Relaxed crystal structures

KBaRhH6 (F-43m), relaxed in r2SCAN:
{"group": "F-43m", "cell": {"a": 8.007}, "sites": [["K", "4a", 0, 0, 0], ["Ba", "4b", 0.5, 0.5, 0.5], ["Rh", "4c", 0.25, 0.25, 0.25], ["H", "24g", 0.0421, 0.25, 0.25]]}

NaLaOsH6 (F-43m), relaxed in r2SCAN:
{"group": "F-43m", "cell": {"a": 7.326}, "sites": [["Na", "4a", 0, 0, 0], ["La", "4b", 0.5, 0.5, 0.5], ["Os", "4c", 0.25, 0.25, 0.25], ["H", "24g", 0.0159, 0.25, 0.25]]}

KYRuH6 (F-43m), relaxed in r2SCAN:
{"group": "F-43m", "cell": {"a": 7.286}, "sites": [["K", "4a", 0, 0, 0], ["Y", "4b", 0.5, 0.5, 0.5], ["Ru", "4c", 0.25, 0.25, 0.25], ["H", "24g", 0.0154, 0.25, 0.25]]}

NaYOsH6 (F-43m), relaxed in r2SCAN:
{"group": "F-43m", "cell": {"a": 7.029}, "sites": [["Na", "4a", 0, 0, 0], ["Y", "4b", 0.5, 0.5, 0.5], ["Os", "4c", 0.25, 0.25, 0.25], ["H", "24g", 0.0071, 0.25, 0.25]]}
